Relaxed structures: amorphous Be0.9Y0.1O1.05 on 4H-SiC

The learned potential PET-MAD made the insulator by melting and quenching. DFT then relaxed each cell, the stacks only partly.

A periodic stack with two interfaces, and hydrogen caps where the channel is cut (Be59C120H24O80Si120Y6), relaxed in r2SCAN:
409
Lattice="9.2284 5.328 0 -9.2284 5.328 0 0 0 43.4221" pbc="T T T"
Si 1.555 2.642 0.025
Si -4.629 2.688 0.011
Si 4.646 2.704 0.022
Si -3.06 5.298 0.04
Si -9.185 5.319 0.063
Si 6.214 5.359 0.072
C -0.015 7.083 0.537
C -3.064 1.81 0.602
C -7.646 4.428 0.606
C -1.506 4.418 0.597
C 1.562 4.433 0.602
C -6.123 7.117 0.603
C -3.068 7.096 0.602
C 3.075 7.077 0.586
C 0.029 1.765 0.673
C -4.605 4.443 0.671
C 4.652 4.468 0.653
C -1.502 9.763 0.683
Si -3.073 1.786 2.51
Si 0.004 1.775 2.533
Si -7.68 4.436 2.506
Si -4.616 4.44 2.529
Si -1.529 4.432 2.5
Si 1.541 4.441 2.501
Si 4.619 4.447 2.526
Si -6.147 7.104 2.508
Si -3.075 7.103 2.506
Si -0.007 7.097 2.478
Si 3.074 7.095 2.499
Si -1.53 9.762 2.536
C -1.538 0.888 3.142
C 1.538 0.888 3.142
C -6.152 3.552 3.142
C -3.076 3.552 3.142
C 0 3.552 3.142
C 3.076 3.552 3.142
C 6.152 3.552 3.142
C -4.614 6.216 3.142
C -1.538 6.216 3.142
C 1.538 6.216 3.142
C 4.614 6.216 3.142
C 0 8.88 3.142
Si -1.538 0.888 5.036
Si 1.538 0.888 5.036
Si -6.152 3.552 5.036
Si -3.076 3.552 5.036
Si 0 3.552 5.036
Si 3.076 3.552 5.036
Si 6.152 3.552 5.036
Si -4.614 6.216 5.036
Si -1.538 6.216 5.036
Si 1.538 6.216 5.036
Si 4.614 6.216 5.036
Si 0 8.88 5.036
C -3.076 1.776 5.666
C 0 1.776 5.666
C 3.076 1.776 5.666
C -7.69 4.44 5.666
C -4.614 4.44 5.666
C -1.538 4.44 5.666
C 1.538 4.44 5.666
C 4.614 4.44 5.666
C 7.69 4.44 5.666
C -3.076 7.104 5.666
C 0 7.104 5.666
C 3.076 7.104 5.666
Si -3.076 1.776 7.554
Si 0 1.776 7.554
Si 3.076 1.776 7.554
Si -7.69 4.44 7.554
Si -4.614 4.44 7.554
Si -1.538 4.44 7.554
Si 1.538 4.44 7.554
Si 4.614 4.44 7.554
Si 7.69 4.44 7.554
Si -3.076 7.104 7.554
Si 0 7.104 7.554
Si 3.076 7.104 7.554
C 0 0 8.178
C -4.614 2.664 8.178
C -1.538 2.664 8.178
C 1.538 2.664 8.178
C 4.614 2.664 8.178
C -6.152 5.328 8.178
C -3.076 5.328 8.178
C 0 5.328 8.178
C 3.076 5.328 8.178
C 6.152 5.328 8.178
C -1.538 7.992 8.178
C 1.538 7.992 8.178
Si 0 0 10.071
Si -4.614 2.664 10.071
Si -1.538 2.664 10.071
Si 1.538 2.664 10.071
Si 4.614 2.664 10.071
Si -6.152 5.328 10.071
Si -3.076 5.328 10.071
Si 0 5.328 10.071
Si 3.076 5.328 10.071
Si 6.152 5.328 10.071
Si -1.538 7.992 10.071
Si 1.538 7.992 10.071
C -3.076 1.776 10.702
C 0 1.776 10.702
C 3.076 1.776 10.702
C -7.69 4.44 10.702
C -4.614 4.44 10.702
C -1.538 4.44 10.702
C 1.538 4.44 10.702
C 4.614 4.44 10.702
C 7.69 4.44 10.702
C -3.076 7.104 10.702
C 0 7.104 10.702
C 3.076 7.104 10.702
H -3.076 1.776 11.772
H 0 1.776 11.772
H 3.076 1.776 11.772
H -7.69 4.44 11.772
H -4.614 4.44 11.772
H -1.538 4.44 11.772
H 1.538 4.44 11.772
H 4.614 4.44 11.772
H 7.69 4.44 11.772
H -3.076 7.104 11.772
H 0 7.104 11.772
H 3.076 7.104 11.772
H -3.076 1.776 15.632
H 0 1.776 15.632
H 3.076 1.776 15.632
H -7.69 4.44 15.632
H -4.614 4.44 15.632
H -1.538 4.44 15.632
H 1.538 4.44 15.632
H 4.614 4.44 15.632
H 7.69 4.44 15.632
H -3.076 7.104 15.632
H 0 7.104 15.632
H 3.076 7.104 15.632
C -3.076 1.776 16.702
C 0 1.776 16.702
C 3.076 1.776 16.702
C -7.69 4.44 16.702
C -4.614 4.44 16.702
C -1.538 4.44 16.702
C 1.538 4.44 16.702
C 4.614 4.44 16.702
C 7.69 4.44 16.702
C -3.076 7.104 16.702
C 0 7.104 16.702
C 3.076 7.104 16.702
Si 0 0 17.333
Si -4.614 2.664 17.333
Si -1.538 2.664 17.333
Si 1.538 2.664 17.333
Si 4.614 2.664 17.333
Si -6.152 5.328 17.333
Si -3.076 5.328 17.333
Si 0 5.328 17.333
Si 3.076 5.328 17.333
Si 6.152 5.328 17.333
Si -1.538 7.992 17.333
Si 1.538 7.992 17.333
C 0 0 19.227
C -4.614 2.664 19.227
C -1.538 2.664 19.227
C 1.538 2.664 19.227
C 4.614 2.664 19.227
C -6.152 5.328 19.227
C -3.076 5.328 19.227
C 0 5.328 19.227
C 3.076 5.328 19.227
C 6.152 5.328 19.227
C -1.538 7.992 19.227
C 1.538 7.992 19.227
Si -3.076 1.776 19.85
Si 0 1.776 19.85
Si 3.076 1.776 19.85
Si -7.69 4.44 19.85
Si -4.614 4.44 19.85
Si -1.538 4.44 19.85
Si 1.538 4.44 19.85
Si 4.614 4.44 19.85
Si 7.69 4.44 19.85
Si -3.076 7.104 19.85
Si 0 7.104 19.85
Si 3.076 7.104 19.85
C -3.076 1.776 21.738
C 0 1.776 21.738
C 3.076 1.776 21.738
C -7.69 4.44 21.738
C -4.614 4.44 21.738
C -1.538 4.44 21.738
C 1.538 4.44 21.738
C 4.614 4.44 21.738
C 7.69 4.44 21.738
C -3.076 7.104 21.738
C 0 7.104 21.738
C 3.076 7.104 21.738
Si -1.538 0.888 22.369
Si 1.538 0.888 22.369
Si -6.152 3.552 22.369
Si -3.076 3.552 22.369
Si 0 3.552 22.369
Si 3.076 3.552 22.369
Si 6.152 3.552 22.369
Si -4.614 6.216 22.369
Si -1.538 6.216 22.369
Si 1.538 6.216 22.369
Si 4.614 6.216 22.369
Si 0 8.88 22.369
C -1.538 0.888 24.262
C 1.538 0.888 24.262
C -6.152 3.552 24.262
C -3.076 3.552 24.262
C 0 3.552 24.262
C 3.076 3.552 24.262
C 6.152 3.552 24.262
C -4.614 6.216 24.262
C -1.538 6.216 24.262
C 1.538 6.216 24.262
C 4.614 6.216 24.262
C 0 8.88 24.262
Si 0.001 1.782 24.918
Si 3.072 1.773 24.902
Si -7.693 4.449 24.907
Si -4.618 4.44 24.854
Si -1.544 4.433 24.872
Si 1.538 4.444 24.922
Si 4.607 4.429 24.895
Si 7.687 4.441 24.887
Si -3.071 7.101 24.914
Si -0.011 7.107 24.901
Si 3.071 7.098 24.86
Si 6.151 7.103 24.892
C -4.64 4.434 26.7
C -1.571 4.422 26.728
C 3.045 7.095 26.711
C -0.006 1.801 26.826
C 3.06 1.769 26.787
C 4.587 4.405 26.79
C -7.715 4.465 26.831
C 7.667 4.457 26.765
C -3.07 7.091 26.839
C -0.039 7.123 26.816
C 6.124 7.096 26.793
C 1.523 4.468 26.864
Si 4.562 7.995 27.31
Si -0.045 0.036 27.433
Si -1.569 2.664 27.448
Si -6.135 5.322 27.396
Si -3.116 5.275 27.366
Si -0.08 5.327 27.373
Si 6.106 5.314 27.361
Si 3.101 5.354 27.425
Si -4.629 7.948 27.45
Si 1.524 7.997 27.355
Si 1.552 2.673 27.483
Si -1.561 8.044 27.461
O 4.326 8.094 28.936
O -3.197 4.963 29.002
O 6.088 5.19 29.018
O -5.832 5.3 29.041
O -0.431 5.276 29
O 1.677 7.91 28.969
O 1.714 2.676 29.091
O -1.654 2.822 29.068
O 8.913 5.371 29.053
O 3.375 5.609 29.061
O -4.644 7.775 29.07
O -1.572 8.335 29.134
Be -1.784 4.334 29.532
Be 3.052 7.195 29.527
Be -4.636 4.207 29.597
Be 7.512 4.732 29.63
Be -5.436 6.633 29.778
Be 4.702 5.117 29.958
Be 0.368 5.657 30.26
Be 1.169 3.19 30.416
Be -1.292 7.534 30.416
Be 1.282 8.332 30.514
Be 0.046 0.376 30.638
O 0.125 7.111 30.865
Be 6.557 6.642 30.953
O -1.713 4.489 31.124
O 1.183 4.652 31.06
O 7.607 5.461 31.098
O 4.991 6.377 31.087
O 2.626 7.449 31.062
Be -4.018 7.777 31.091
O 0.314 2.087 31.214
O -4.578 3.842 31.183
O 4.873 3.969 31.206
O -4.976 6.548 31.238
O 0.95 9.781 31.165
O -2.388 7.265 31.528
Be 4.041 7.688 31.718
Be -0.933 3.139 31.769
Be -3.114 3.807 31.784
O -2.382 2.404 32.022
Be -4.968 5.227 32.115
Be 5.137 5.17 32.069
Be -2.092 5.682 32.103
Y 1.53 6.295 32.639
Be -7.879 4.611 32.665
Be 0.866 2.263 32.784
O -3.382 5.034 32.89
Be -1.555 7.489 32.901
O -0.345 3.221 33.247
O -6.221 4.952 33.158
O -0.921 6.06 33.183
O 2.291 2.488 33.293
O 3.764 7.536 33.335
O 0.708 0.595 33.48
Y -1.468 0.979 33.518
O 5.536 5.369 33.558
O 1.24 8.458 33.568
Be 3.195 3.59 33.787
O -1.908 8.674 33.813
Be -6.938 6.325 33.903
Be 2.938 8.802 33.883
Be 5.805 3.887 34.003
Be -0.675 4.568 34.011
O 2.877 5.101 34.191
O 4.566 3.045 34.275
Be 4.178 6.294 34.333
Be -3.279 4.639 34.353
O -1.948 4.247 35.032
O 0.426 4.947 35.145
Be 1.135 8.55 35.1
Be -4.941 7.24 35.253
Be -1.424 8.569 35.254
O -4.371 4.615 35.423
O -6.357 6.493 35.517
O -1.878 1.185 35.597
O 2.545 8.912 35.605
Be 2.032 4.852 35.658
O 4.392 6.865 35.823
O -0.114 7.962 35.876
Be 0.384 6.272 36.029
Be -0.79 4.466 36.132
Be -5.852 4.957 36.098
O -3.671 6.998 36.112
O -2.355 9.277 36.219
Be -3.586 5.533 36.415
O 1.877 6.334 36.492
Be 3.077 7.509 36.454
Y -3.111 2.712 36.611
Be 6.901 5.444 36.557
Be 2.045 2.105 36.691
O 2.302 3.652 36.687
Be -3.482 8.367 36.756
O -0.828 5.948 37.029
O -0.918 3.513 37.389
Be -0.738 7.454 37.356
O 4.691 3.707 37.588
O -3.069 4.771 37.602
O -5.64 5.174 37.69
O 1.192 1.74 37.925
Be 4.728 5.259 37.879
O 6.138 5.941 37.861
Be 3.11 3.91 38.106
Be -1.565 4.874 38.068
Be 2.121 6.402 38.113
O 3.018 7.873 38.077
Be 0.211 2.907 38.283
Be -6.437 4.045 38.4
O 3.357 5.467 38.543
Be -4.273 5.353 38.578
O -1.251 8.014 38.623
O -3.706 6.86 39.02
Be 4.916 2.972 39.109
Be 6.748 5.191 39.157
Be -2.195 6.923 39.193
O 1.085 6.393 39.371
O -7.424 4.385 39.5
O 3.314 3.066 39.583
O -1.558 5.48 39.581
O 0.325 3.599 39.669
O 8.064 5.606 39.748
O 5.861 4.082 39.771
O -4.171 4.389 39.812
Y 1.926 1.212 39.99
Be 0.12 5.255 40.017
Y -0.037 8.917 40.296
Be -2.819 4.934 40.388
Y 3.003 7.06 40.419
Be 3.517 3.744 41.008
Be -1.336 0.776 41.222
Be 0.107 3.365 41.203
Be 6.143 3.824 41.273
Be -4.698 4.434 41.278
O -1.246 2.445 41.746
O 0.027 4.977 41.706
O 3.171 5.176 41.703
O -1.75 8.212 41.741
O 0.015 0.033 41.846
O 1.499 2.642 41.793
O -4.796 2.859 41.803
O 4.711 3.02 41.815
O -3.193 5.129 41.85
O -5.937 5.37 41.755
O 1.472 7.925 41.751
O 6.441 5.357 41.867
Si 0.021 5.283 43.334
Si -1.487 2.632 43.398
Si -6.108 5.342 43.393
Si 3.11 5.292 43.394
Si -1.559 8.017 43.384
Si 1.535 7.978 43.385

A periodic stack with two interfaces, and hydrogen caps where the channel is cut (Be59C120H24O80Si120Y6), relaxed in r2SCAN:
409
Lattice="9.2284 5.328 0 -9.2284 5.328 0 0 0 43.7078" pbc="T T T"
Si 3.107 5.261 -0.001
Si -3.047 5.372 0.002
Si 6.146 5.272 0.102
Si -4.602 7.972 0.076
Si -1.523 8.004 0.093
C -7.68 4.477 0.542
C -0.039 1.779 0.591
C -4.586 4.421 0.574
C -1.53 4.449 0.583
C 1.538 4.402 0.554
C -6.155 7.091 0.617
C 0.038 7.111 0.581
C 3.068 7.074 0.583
C 4.613 4.408 0.7
C -3.061 7.113 0.697
C 6.13 7.064 0.653
C -1.521 9.765 0.688
Si -0.009 1.777 2.491
Si -4.607 4.435 2.491
Si -1.536 4.441 2.489
Si 1.536 4.43 2.482
Si -7.687 4.45 2.479
Si -6.156 7.1 2.507
Si -3.074 7.105 2.548
Si 0.013 7.103 2.494
Si 3.073 7.096 2.494
Si 6.147 7.097 2.523
Si -1.532 9.77 2.546
Si 4.612 4.433 2.551
C -1.538 0.888 3.142
C 1.538 0.888 3.142
C -6.152 3.552 3.142
C -3.076 3.552 3.142
C 0 3.552 3.142
C 3.076 3.552 3.142
C 6.152 3.552 3.142
C -4.614 6.216 3.142
C -1.538 6.216 3.142
C 1.538 6.216 3.142
C 4.614 6.216 3.142
C 0 8.88 3.142
Si -1.538 0.888 5.036
Si 1.538 0.888 5.036
Si -6.152 3.552 5.036
Si -3.076 3.552 5.036
Si 0 3.552 5.036
Si 3.076 3.552 5.036
Si 6.152 3.552 5.036
Si -4.614 6.216 5.036
Si -1.538 6.216 5.036
Si 1.538 6.216 5.036
Si 4.614 6.216 5.036
Si 0 8.88 5.036
C -3.076 1.776 5.666
C 0 1.776 5.666
C 3.076 1.776 5.666
C -7.69 4.44 5.666
C -4.614 4.44 5.666
C -1.538 4.44 5.666
C 1.538 4.44 5.666
C 4.614 4.44 5.666
C 7.69 4.44 5.666
C -3.076 7.104 5.666
C 0 7.104 5.666
C 3.076 7.104 5.666
Si -3.076 1.776 7.554
Si 0 1.776 7.554
Si 3.076 1.776 7.554
Si -7.69 4.44 7.554
Si -4.614 4.44 7.554
Si -1.538 4.44 7.554
Si 1.538 4.44 7.554
Si 4.614 4.44 7.554
Si 7.69 4.44 7.554
Si -3.076 7.104 7.554
Si 0 7.104 7.554
Si 3.076 7.104 7.554
C 0 0 8.178
C -4.614 2.664 8.178
C -1.538 2.664 8.178
C 1.538 2.664 8.178
C 4.614 2.664 8.178
C -6.152 5.328 8.178
C -3.076 5.328 8.178
C 0 5.328 8.178
C 3.076 5.328 8.178
C 6.152 5.328 8.178
C -1.538 7.992 8.178
C 1.538 7.992 8.178
Si 0 0 10.071
Si -4.614 2.664 10.071
Si -1.538 2.664 10.071
Si 1.538 2.664 10.071
Si 4.614 2.664 10.071
Si -6.152 5.328 10.071
Si -3.076 5.328 10.071
Si 0 5.328 10.071
Si 3.076 5.328 10.071
Si 6.152 5.328 10.071
Si -1.538 7.992 10.071
Si 1.538 7.992 10.071
C -3.076 1.776 10.702
C 0 1.776 10.702
C 3.076 1.776 10.702
C -7.69 4.44 10.702
C -4.614 4.44 10.702
C -1.538 4.44 10.702
C 1.538 4.44 10.702
C 4.614 4.44 10.702
C 7.69 4.44 10.702
C -3.076 7.104 10.702
C 0 7.104 10.702
C 3.076 7.104 10.702
H -3.076 1.776 11.772
H 0 1.776 11.772
H 3.076 1.776 11.772
H -7.69 4.44 11.772
H -4.614 4.44 11.772
H -1.538 4.44 11.772
H 1.538 4.44 11.772
H 4.614 4.44 11.772
H 7.69 4.44 11.772
H -3.076 7.104 11.772
H 0 7.104 11.772
H 3.076 7.104 11.772
H -3.076 1.776 15.632
H 0 1.776 15.632
H 3.076 1.776 15.632
H -7.69 4.44 15.632
H -4.614 4.44 15.632
H -1.538 4.44 15.632
H 1.538 4.44 15.632
H 4.614 4.44 15.632
H 7.69 4.44 15.632
H -3.076 7.104 15.632
H 0 7.104 15.632
H 3.076 7.104 15.632
C -3.076 1.776 16.702
C 0 1.776 16.702
C 3.076 1.776 16.702
C -7.69 4.44 16.702
C -4.614 4.44 16.702
C -1.538 4.44 16.702
C 1.538 4.44 16.702
C 4.614 4.44 16.702
C 7.69 4.44 16.702
C -3.076 7.104 16.702
C 0 7.104 16.702
C 3.076 7.104 16.702
Si 0 0 17.333
Si -4.614 2.664 17.333
Si -1.538 2.664 17.333
Si 1.538 2.664 17.333
Si 4.614 2.664 17.333
Si -6.152 5.328 17.333
Si -3.076 5.328 17.333
Si 0 5.328 17.333
Si 3.076 5.328 17.333
Si 6.152 5.328 17.333
Si -1.538 7.992 17.333
Si 1.538 7.992 17.333
C 0 0 19.227
C -4.614 2.664 19.227
C -1.538 2.664 19.227
C 1.538 2.664 19.227
C 4.614 2.664 19.227
C -6.152 5.328 19.227
C -3.076 5.328 19.227
C 0 5.328 19.227
C 3.076 5.328 19.227
C 6.152 5.328 19.227
C -1.538 7.992 19.227
C 1.538 7.992 19.227
Si -3.076 1.776 19.85
Si 0 1.776 19.85
Si 3.076 1.776 19.85
Si -7.69 4.44 19.85
Si -4.614 4.44 19.85
Si -1.538 4.44 19.85
Si 1.538 4.44 19.85
Si 4.614 4.44 19.85
Si 7.69 4.44 19.85
Si -3.076 7.104 19.85
Si 0 7.104 19.85
Si 3.076 7.104 19.85
C -3.076 1.776 21.738
C 0 1.776 21.738
C 3.076 1.776 21.738
C -7.69 4.44 21.738
C -4.614 4.44 21.738
C -1.538 4.44 21.738
C 1.538 4.44 21.738
C 4.614 4.44 21.738
C 7.69 4.44 21.738
C -3.076 7.104 21.738
C 0 7.104 21.738
C 3.076 7.104 21.738
Si -1.538 0.888 22.369
Si 1.538 0.888 22.369
Si -6.152 3.552 22.369
Si -3.076 3.552 22.369
Si 0 3.552 22.369
Si 3.076 3.552 22.369
Si 6.152 3.552 22.369
Si -4.614 6.216 22.369
Si -1.538 6.216 22.369
Si 1.538 6.216 22.369
Si 4.614 6.216 22.369
Si 0 8.88 22.369
C -1.538 0.888 24.262
C 1.538 0.888 24.262
C -6.152 3.552 24.262
C -3.076 3.552 24.262
C 0 3.552 24.262
C 3.076 3.552 24.262
C 6.152 3.552 24.262
C -4.614 6.216 24.262
C -1.538 6.216 24.262
C 1.538 6.216 24.262
C 4.614 6.216 24.262
C 0 8.88 24.262
Si -3.079 1.782 24.865
Si -0.003 1.773 24.874
Si -7.692 4.446 24.914
Si -4.617 4.444 24.904
Si -1.549 4.449 24.933
Si 1.534 4.436 24.859
Si 4.612 4.442 24.86
Si 7.683 4.442 24.909
Si -3.077 7.101 24.891
Si 0.013 7.098 24.852
Si 3.084 7.105 24.916
Si -6.146 7.096 24.951
C -3.081 1.808 26.723
C -0.016 1.773 26.729
C 1.526 4.421 26.703
C 4.6 4.467 26.716
C 0.048 7.086 26.691
C -7.712 4.453 26.824
C -4.63 4.458 26.785
C -3.067 7.122 26.774
C 7.657 4.442 26.855
C -1.573 4.476 26.907
C 3.103 7.109 26.863
C -6.133 7.098 26.972
Si 6.079 5.397 27.346
Si -1.472 7.926 27.323
Si -0.023 0.037 27.446
Si -4.559 2.714 27.437
Si -1.547 2.653 27.386
Si 1.48 2.673 27.394
Si 4.685 2.748 27.435
Si 0.043 5.334 27.383
Si 3.044 5.28 27.353
Si 1.535 7.991 27.395
Si -6.159 5.245 27.544
Si -3.17 5.403 27.507
O -1.182 7.742 28.92
O -1.597 2.392 29.01
O 1.106 2.823 28.983
O 5.05 3.085 29.035
O 3.007 4.925 28.962
O 0.359 5.463 28.996
O 5.849 5.594 29.02
O -0.119 0.199 29.089
O -4.23 2.894 29.07
O -3.607 5.641 29.118
O 1.427 7.987 29.051
O -6.128 4.774 29.173
Be 1.508 4.339 29.619
Be 0.136 6.974 29.602
Be -0.124 1.868 29.668
Be -3.021 1.981 29.688
Be 4.385 4.662 29.714
Be -4.501 4.413 29.894
Be 2.089 9.122 29.941
Be -3.912 7.103 30.033
Y -1.898 9.496 30.021
O 1.651 4.143 31.127
O 0.063 7.06 31.148
O -5.056 7.267 31.127
O -2.667 7.557 31.095
O -0.2 2.026 31.206
O 4.381 5.048 31.211
O -2.921 1.892 31.29
O -4.225 4.273 31.461
O 1.842 8.966 31.462
Be 0.545 3.26 31.824
Be -1.295 7.257 31.82
Be 1.449 7.408 31.817
Be 2.863 4.878 31.934
O 7.629 4.934 31.904
Be 5.281 6.089 31.948
Be -1.372 1.229 31.973
Be -3.122 3.36 32.041
Be 2.993 2.125 32.12
Be -3.889 7.6 32.086
Be -7.739 4.881 32.354
O -6.849 6.1 32.576
O 2.375 6.396 32.586
O 2.921 3.467 33.152
O -1.322 7.794 33.221
O 0.293 3.564 33.309
Be -1.251 9.396 33.285
O -2.409 3.862 33.362
Y -4.939 5.25 33.427
O 5.351 6.264 33.432
O -4.233 7.293 33.528
O 0.387 9.959 33.509
O -1.25 1.449 33.584
Be -1.047 3.02 33.913
Be 1.617 4.061 33.868
Be 0.024 0.717 34.115
Be 2.495 6.415 34.16
Be 3.909 2.901 34.323
Be 6.7 5.982 34.31
Be -0.777 7.138 34.45
O 7.14 4.492 34.595
Be 4.92 7.05 34.618
Be 1.18 9.117 34.6
Be -2.309 4.691 34.716
O 1.837 5.191 34.885
O 0.619 7.732 34.927
O -6.704 4.546 34.983
O 3.512 7.21 35.154
O 0.749 1.235 35.312
O -1.378 5.904 35.283
Be -3.06 8.821 35.272
O 4.635 3.939 35.359
O -3.733 4.849 35.427
O -1.03 3.176 35.586
O 6.083 6.909 35.641
O -5.937 7.192 35.587
Be -7.064 6.004 35.653
Be 0.315 2.481 36.09
O -3.179 7.565 36.232
Be -2.813 6.077 36.326
Be -2.116 2.433 36.378
Be -4.673 7.953 36.412
Y 0.712 6.177 36.463
Y -5.496 3.926 36.731
Y 4.216 5.548 36.794
Be 2.613 2.104 37.155
O 1.209 2.865 37.284
O -6.872 5.784 37.413
O 2.265 5.321 37.695
O 1.87 8.077 37.724
O 3.826 2.922 37.82
O -0.938 8.656 37.825
O -2.826 5.344 37.852
O -1.963 2.72 37.978
Be 7.727 4.822 38.003
O 6.195 5.429 37.967
O 4.43 7.55 38.014
O -0.329 0.541 38.122
Be -1.65 4.342 38.063
Be 1.33 4.142 38.181
O -0.193 4.877 38.334
Be 0.521 8.528 38.272
Be -8.029 5.762 38.491
Be 5.904 7.12 38.535
Be -0.761 1.881 38.766
Be 3.052 7.669 38.899
Be 3.597 3.521 39.17
Be -3.242 6.12 39.157
Be -1.333 8.325 39.379
Be 6.015 5.186 39.578
O 2.083 3.944 39.822
O 0.363 8.273 39.824
O -4.62 6.065 39.936
O -1.961 6.855 39.879
O 0.034 2.199 40.032
O -6.118 3.607 40.009
O 7.263 4.286 39.99
O 4.548 4.423 40.016
O 6.055 6.745 40.02
O -7.673 5.429 40.071
Y 0.509 6.094 40.102
O 2.758 6.593 40.129
Be -5.944 5.172 40.347
Be 3.185 5.176 40.538
Be 1.506 9.119 40.534
Be 1.15 3.01 40.668
Be 0.513 0.979 40.995
Be 3.229 7.803 41.163
Be -3.162 2.128 41.343
Be -2.145 6.86 41.406
Be 7.551 4.391 41.508
Be -4.528 6.375 41.489
Be 4.792 4.174 41.613
O 1.426 2.335 42.022
O 8.925 5.304 42.021
O 0.013 5.381 42.008
O -5.806 5.491 42.017
O 4.612 7.781 42.034
O 1.821 8.19 42.001
O -1.928 2.637 42.088
O 3.382 4.994 42.102
O -3.067 5.766 42.083
O -4.533 7.958 42.11
O -1.564 8.105 42.147
O 6.128 4.971 42.179
Si 1.515 2.6 43.646
Si -6.097 5.343 43.636
Si 0.014 5.324 43.638
Si 1.578 8.029 43.634
Si -1.61 2.661 43.659
Si 9.183 5.34 43.683
Si 4.62 7.944 43.695
